Relaxed surfaces of PbPt2In2 (P63/mmc)

Miller indices refer to the conventional cell with roughly a = 4.4 Å, c = 13.5 Å. A slab's termination, or an adsorbate's site, needn't be the most stable one. Unless it was free, the lattice is the bulk crystal's, which may come from another functional.

A (10-10) slab (8 In, 4 Pb and 8 Pt atoms), relaxed in RPBE:
20
Lattice="4.477 0 0 0 13.6112 0 0 0 22.1744" pbc="T T F"
Pb 0 3.403 7.419
In 2.239 7.633 8.479
In 2.239 12.784 8.479
Pt 2.239 1.972 8.661
Pt 2.239 4.834 8.661
Pt 0 8.723 9.698
Pt 0 11.694 9.698
In 0 0.964 9.871
In 0 5.842 9.871
Pb 2.239 10.208 10.923
Pb 2.239 3.403 11.252
In 0 7.769 12.304
In 0 12.648 12.304
Pt 0 1.917 12.477
Pt 0 4.888 12.477
Pt 2.239 8.777 13.513
Pt 2.239 11.64 13.513
In 2.239 0.828 13.695
In 2.239 5.978 13.695
Pb 0 10.208 14.756

A (10-10) slab with C added as an adsorbate (1 C, 16 In, 8 Pb and 16 Pt atoms), relaxed in RPBE with the first 22 atoms held:
41
Lattice="8.954 0 0 0 13.6112 0 0 0 22.1744" pbc="T T F"
Pb 0 3.403 6.169
Pb 4.477 3.403 6.169
In 2.239 7.633 7.229
In 6.716 7.633 7.229
In 2.239 12.784 7.229
In 6.716 12.784 7.229
Pt 2.239 1.972 7.411
Pt 6.716 1.972 7.411
Pt 2.239 4.834 7.411
Pt 6.716 4.834 7.411
Pt 0 8.723 8.448
Pt 4.477 8.723 8.448
Pt 0 11.694 8.448
Pt 4.477 11.694 8.448
In 0 0.964 8.621
In 4.477 0.964 8.621
In 0 5.842 8.621
In 4.477 5.842 8.621
Pb 2.239 10.208 9.673
Pb 6.716 10.208 9.673
Pb 2.239 3.403 10.002
Pb 6.716 3.403 10.002
In 0.014 7.768 11.073
In 4.463 7.768 11.074
In 0.015 12.65 11.074
In 4.462 12.65 11.074
Pt 4.504 1.944 11.237
Pt 8.926 1.943 11.237
Pt 4.504 4.863 11.237
Pt 8.926 4.863 11.237
Pt 6.716 8.768 12.238
Pt 6.716 11.65 12.238
In 2.238 0.946 12.445
In 2.238 5.86 12.446
Pt 2.238 8.656 12.353
Pt 2.238 11.762 12.353
In 6.715 0.813 12.467
In 6.715 5.993 12.467
C 2.238 10.209 13.535
Pb 4.685 10.209 13.847
Pb 8.746 10.209 13.848

A (10-10) slab with C added as an adsorbate (1 C, 16 In, 8 Pb and 16 Pt atoms), relaxed in RPBE with the first 22 atoms held:
41
Lattice="8.954 0 0 0 13.6112 0 0 0 22.1744" pbc="T T F"
Pb 0 3.403 6.169
Pb 4.477 3.403 6.169
In 2.239 7.633 7.229
In 6.716 7.633 7.229
In 2.239 12.784 7.229
In 6.716 12.784 7.229
Pt 2.239 1.972 7.411
Pt 6.716 1.972 7.411
Pt 2.239 4.834 7.411
Pt 6.716 4.834 7.411
Pt 0 8.723 8.448
Pt 4.477 8.723 8.448
Pt 0 11.694 8.448
Pt 4.477 11.694 8.448
In 0 0.964 8.621
In 4.477 0.964 8.621
In 0 5.842 8.621
In 4.477 5.842 8.621
Pb 2.239 10.208 9.673
Pb 6.716 10.208 9.673
Pb 2.239 3.403 10.002
Pb 6.716 3.403 10.002
In 4.477 7.814 11.039
In 4.477 12.603 11.039
In 0 7.871 11.078
In 0 12.546 11.078
Pt 4.477 1.946 11.244
Pt 4.477 4.86 11.244
Pt 0 1.824 11.427
Pt 0 4.982 11.427
Pt 2.267 8.806 12.317
Pt 6.687 8.806 12.317
Pt 2.267 11.61 12.317
Pt 6.687 11.611 12.317
In 2.341 0.749 12.47
In 6.613 0.749 12.47
C 0.001 3.403 12.457
In 2.341 6.057 12.47
In 6.613 6.057 12.47
Pb 0 10.209 13.553
Pb 4.477 10.208 13.62

A (10-10) slab with C added as an adsorbate (1 C, 16 In, 8 Pb and 16 Pt atoms), relaxed in RPBE with the first 22 atoms held:
41
Lattice="8.954 0 0 0 13.6112 0 0 0 22.1744" pbc="T T F"
Pb 0 3.403 6.169
Pb 4.477 3.403 6.169
In 2.239 7.633 7.229
In 6.716 7.633 7.229
In 2.239 12.784 7.229
In 6.716 12.784 7.229
Pt 2.239 1.972 7.411
Pt 6.716 1.972 7.411
Pt 2.239 4.834 7.411
Pt 6.716 4.834 7.411
Pt 0 8.723 8.448
Pt 4.477 8.723 8.448
Pt 0 11.694 8.448
Pt 4.477 11.694 8.448
In 0 0.964 8.621
In 4.477 0.964 8.621
In 0 5.842 8.621
In 4.477 5.842 8.621
Pb 2.239 10.208 9.673
Pb 6.716 10.208 9.673
Pb 2.239 3.403 10.002
Pb 6.716 3.403 10.002
In 0 12.777 10.913
In 0 7.795 11.039
In 4.477 7.766 11.074
Pt 4.477 1.832 11.247
Pt 0 1.958 11.225
Pt 0 4.893 11.225
Pt 4.477 4.871 11.219
In 4.477 12.508 11.207
Pt 2.25 8.795 12.275
Pt 6.704 8.795 12.275
In 2.237 5.986 12.435
In 6.717 5.986 12.435
In 2.227 0.827 12.507
In 6.727 0.827 12.507
Pt 1.871 11.616 12.55
Pt 7.083 11.616 12.55
C 0 11.526 13.071
Pb 4.477 10.271 13.495
Pb 0 9.232 14.039

A (10-10) slab (16 In, 8 Pb and 16 Pt atoms), relaxed in RPBE with the first 22 atoms held:
40
Lattice="8.954 0 0 0 13.6112 0 0 0 22.1744" pbc="T T F"
Pb 0 3.403 6.169
Pb 4.477 3.403 6.169
In 2.239 7.633 7.229
In 6.716 7.633 7.229
In 2.239 12.784 7.229
In 6.716 12.784 7.229
Pt 2.239 1.972 7.411
Pt 6.716 1.972 7.411
Pt 2.239 4.834 7.411
Pt 6.716 4.834 7.411
Pt 0 8.723 8.448
Pt 4.477 8.723 8.448
Pt 0 11.694 8.448
Pt 4.477 11.694 8.448
In 0 0.964 8.621
In 4.477 0.964 8.621
In 0 5.842 8.621
In 4.477 5.842 8.621
Pb 2.239 10.208 9.673
Pb 6.716 10.208 9.673
Pb 2.239 3.403 10.002
Pb 6.716 3.403 10.002
In 0 7.766 11.064
In 4.477 7.766 11.064
In 0 12.651 11.064
In 4.477 12.651 11.064
Pt 0 1.925 11.235
Pt 4.477 1.925 11.235
Pt 0 4.881 11.235
Pt 4.477 4.881 11.235
Pt 2.239 8.776 12.271
Pt 6.716 8.776 12.27
Pt 2.239 11.641 12.271
Pt 6.716 11.641 12.27
In 2.239 0.831 12.464
In 6.716 0.831 12.462
In 2.239 5.974 12.464
In 6.716 5.974 12.462
Pb 0 10.208 13.51
Pb 4.477 10.208 13.51

A (10-10) slab with CH3 added as an adsorbate (1 C, 3 H, 16 In, 8 Pb and 16 Pt atoms), relaxed in RPBE with the first 22 atoms held:
44
Lattice="8.954 0 0 0 13.6112 0 0 0 22.1744" pbc="T T F"
Pb 0 3.403 6.169
Pb 4.477 3.403 6.169
In 2.239 7.633 7.229
In 6.716 7.633 7.229
In 2.239 12.784 7.229
In 6.716 12.784 7.229
Pt 2.239 1.972 7.411
Pt 6.716 1.972 7.411
Pt 2.239 4.834 7.411
Pt 6.716 4.834 7.411
Pt 0 8.723 8.448
Pt 4.477 8.723 8.448
Pt 0 11.694 8.448
Pt 4.477 11.694 8.448
In 0 0.964 8.621
In 4.477 0.964 8.621
In 0 5.842 8.621
In 4.477 5.842 8.621
Pb 2.239 10.208 9.673
Pb 6.716 10.208 9.673
Pb 2.239 3.403 10.002
Pb 6.716 3.403 10.002
In 0.002 7.759 11.064
In 4.475 7.759 11.064
In 0.043 12.675 11.083
In 4.434 12.675 11.083
Pt 0.031 1.913 11.215
Pt 4.446 1.913 11.215
Pt 4.479 4.862 11.223
Pt 8.952 4.861 11.223
Pt 2.238 11.598 12.25
Pt 6.715 11.65 12.237
Pt 2.238 8.76 12.278
Pt 6.715 8.777 12.258
In 6.715 0.832 12.394
In 2.238 5.96 12.443
In 6.716 5.965 12.455
In 2.239 0.805 12.638
Pb 4.486 10.192 13.502
Pb 8.945 10.192 13.502
C 2.242 1.479 14.759
H 2.286 2.573 14.797
H 1.322 1.123 15.24
H 3.118 1.049 15.261
